Relaxed surfaces of Na7PO6 (Cm)

Miller indices refer to the conventional cell with roughly a = 6.1 Å, b = 11.0 Å, c = 5.8 Å, beta = 92.5°. A slab's termination, or an adsorbate's site, needn't be the most stable one. Unless it was free, the lattice is the bulk crystal's, which may come from another functional.

A (111) slab (21 Na, 18 O and 3 P atoms), relaxed in PBEsol with the first 14 atoms held:
42
Lattice="6.2743 0 0 2.9715 8.1521 0 0 0 24.9961" pbc="T T F"
O 2.489 0.924 11.256
Na 3.27 3.136 11.321
Na 6.075 3.851 11.269
Na 7.517 7.099 11.6
O 7.973 4.791 11.916
O 3.299 8.072 12.151
P 1.787 0.362 12.515
Na 3.647 5.688 12.723
O 5.537 7.256 13.036
O 4.708 3.694 13.105
Na 5.62 1.729 13.568
O 1.704 1.391 13.674
Na 2.452 3.514 13.74
Na 6.459 5.198 13.661
O 5.458 4.225 7.506
Na 2.698 7.29 7.516
Na 5.822 6.5 7.596
Na 0.995 2.489 7.764
O 1.48 0.201 8.126
O 3.12 3.445 8.393
P 4.597 3.832 8.723
Na 3.43 1.111 8.835
O 7.47 7.214 9.155
O 5.267 2.601 9.442
Na 2.127 5.222 9.686
Na 6.236 0.611 9.837
O 4.535 4.999 9.769
Na 5.245 7.106 9.953
O 2.486 5.653 15.027
Na 3.39 0.136 15.058
Na 3.469 7.694 15.083
Na 4.708 3.572 15.429
O 5.204 1.214 15.849
O 6.67 4.569 15.964
Na 0.942 2.118 16.213
P 1.885 4.966 16.292
O 2.677 3.642 16.54
O 1.951 0.071 16.845
Na 3.489 1.644 17.303
Na 5.858 6.306 17.397
O 8.15 5.907 17.514
Na 9.095 7.918 17.551

A (010) slab (14 Na, 12 O and 2 P atoms), relaxed in PBEsol:
28
Lattice="5.9413 0 0 0.3348 5.9914 0 0 0 25.4778" pbc="T T F"
Na 5.438 2.04 7.818
Na 2.66 5.153 7.776
O 1.354 1.033 8.345
O 4.834 4.392 8.643
O 4.444 2.261 9.949
Na 0.563 5.8 9.921
Na 2.85 0.687 10.046
Na 1.134 2.592 10.046
P 4.227 3.801 9.952
O 2.731 4.218 10.041
O 4.982 4.379 11.199
O 1.22 0.942 11.71
Na 5.24 2.074 12.186
Na 3.163 5.437 12.552
Na 6.133 5.437 12.926
Na 2.269 2.074 13.292
O 4.191 0.942 13.768
O 2.012 4.379 14.278
Na 5.821 0.687 15.431
Na 4.104 2.592 15.432
O 5.702 4.218 15.437
O 1.473 2.261 15.529
P 1.256 3.801 15.526
Na 3.534 5.8 15.556
O 1.864 4.392 16.834
O 4.325 1.033 17.132
Na 2.467 2.04 17.66
Na 5.631 5.153 17.702

A (11-1) slab (21 Na, 18 O and 3 P atoms), relaxed in PBEsol with the first 14 atoms held:
42
Lattice="6.2743 0 0 -2.6544 7.7642 0 0 0 25.4248" pbc="T T F"
O 1.703 2.443 11.448
Na -0.277 3.887 11.488
Na 3.811 0.266 11.637
Na 1.975 5.582 11.683
O -0.281 6.187 11.948
Na 1.007 0.22 12.352
O 3.941 3.208 12.377
P 2.481 2.787 12.765
O 2.728 7.215 13.196
Na 4.242 5.432 13.362
O 1.779 3.959 13.493
O 2.564 1.5 13.627
Na 4.923 1.558 13.977
Na 0.78 6.294 13.976
Na 2.315 0.649 7.357
O 1.635 7.246 7.618
Na 4.719 2.109 7.716
Na 3.834 4.741 7.813
O 2.557 2.81 7.927
Na 1.126 4.631 8.147
O -2.166 7.521 8.273
P 2.645 7.301 8.794
O -0.752 3.901 9.073
Na 0.755 2.109 9.342
O 2.641 5.931 9.543
O 4.949 0.734 9.729
Na -1.121 6.04 9.89
Na 3.617 2.919 9.971
O -1.025 5.616 15.484
Na 1.612 1.297 15.567
Na 0.868 3.749 15.647
Na 3.178 7.151 15.592
O 5.677 1.744 16.081
O 1.183 6.381 16.49
Na 4.411 3.605 16.593
P -0.339 6.121 16.809
Na 3.776 1.001 17.192
O 2.404 2.853 17.162
O -0.995 7.452 17.239
Na 0.703 1.661 17.929
O -0.426 5.003 17.866
Na 1.843 4.726 18.135

A (021) slab (42 Na, 36 O and 6 P atoms), relaxed in PBEsol with the first 30 atoms held:
84
Lattice="8.5666 0 0 3.6561 11.3061 0 0 0 27.0067" pbc="T T F"
Na 8.545 0.537 11.472
Na 10.373 6.19 11.472
Na 3.493 3.095 12.138
Na 8.686 3.143 12.088
O 7.413 5.267 12.079
Na 5.321 8.748 12.138
Na 10.514 8.796 12.088
O 9.241 10.92 12.079
O 1.777 1.623 12.525
O 3.605 7.276 12.525
Na 3.276 0.043 12.932
Na 5.104 5.696 12.932
O 6.991 1.474 13.102
O 8.819 7.127 13.102
P 6.226 0.162 13.401
P 8.054 5.816 13.401
O 9.052 4.736 13.947
O 10.88 10.389 13.947
O 4.052 4.009 14.077
O 5.881 9.662 14.077
Na 0.8 0.254 14.161
Na 6.331 3.421 14.234
Na 2.628 5.907 14.161
Na 8.159 9.074 14.234
O 5.094 0.345 14.446
O 6.922 5.998 14.446
Na 1.969 2.998 14.451
Na 3.797 8.651 14.451
Na 4.457 2.211 15.534
Na 6.285 7.864 15.534
Na 7.793 9.852 7.67
Na 5.841 6.546 7.975
Na 7.498 1.192 8.132
Na 4.061 1.399 8.211
O 2.797 3.323 8.188
Na 9.737 6.604 8.296
O 4.94 8.76 8.252
O 9.405 11.192 8.443
O 7.774 5.69 8.574
Na 9.119 3.903 8.82
Na 11.088 9.609 8.796
O 6.08 11.019 8.759
O 4.173 5.377 9.002
P 3.475 4.049 9.38
P 5.473 9.715 9.36
Na 6.615 4.238 9.894
O 8.065 2.253 9.964
O 4.525 3.049 10.008
O 10.029 7.999 9.972
Na 1.798 1.702 10.092
Na 3.735 7.387 10.135
O 6.586 8.964 10.168
Na 8.671 9.868 10.202
O 4.293 10.034 10.328
O 2.36 4.302 10.446
Na 7.875 7.046 10.385
Na 6.009 1.383 10.487
O 3.312 7.166 16.135
Na 6.411 10.477 16.084
O 1.314 1.185 16.202
Na 4.431 4.818 16.212
Na 7.936 4.817 16.157
Na 9.953 10.35 16.157
O 8.155 8.952 16.638
O 6.2 3.284 16.704
O 2.645 3.251 16.916
Na 9.703 7.261 17.129
Na 7.801 1.847 17.183
O 4.751 8.958 17.268
P 2.135 1.861 17.364
P 4.036 7.577 17.469
O 3.352 0.923 17.652
O 5.131 6.507 17.746
O 8.402 5.742 18.123
Na 7.122 7.549 18.122
Na 4.105 10.981 18.101
Na 5.366 1.828 18.216
Na 8.235 10.499 18.206
O 10.382 11.267 18.24
Na 6.449 4.805 18.391
O 1.196 1.972 18.585
Na 9.977 4.375 18.637
O 2.994 7.645 18.603
Na 10.687 9.419 19.391
